Relaxed crystal structures

GaAlO3 (R32), relaxed in r2SCAN:
{"group": "R32", "cell": {"a": 4.876, "c": 13.212}, "sites": [["Ga", "6c", 0, 0, 0.1044], ["Al", "6c", 0, 0, 0.3971], ["O", "9d", 0.3165, 0, 0], ["O", "9e", 0.7055, 0, 0.5]]}
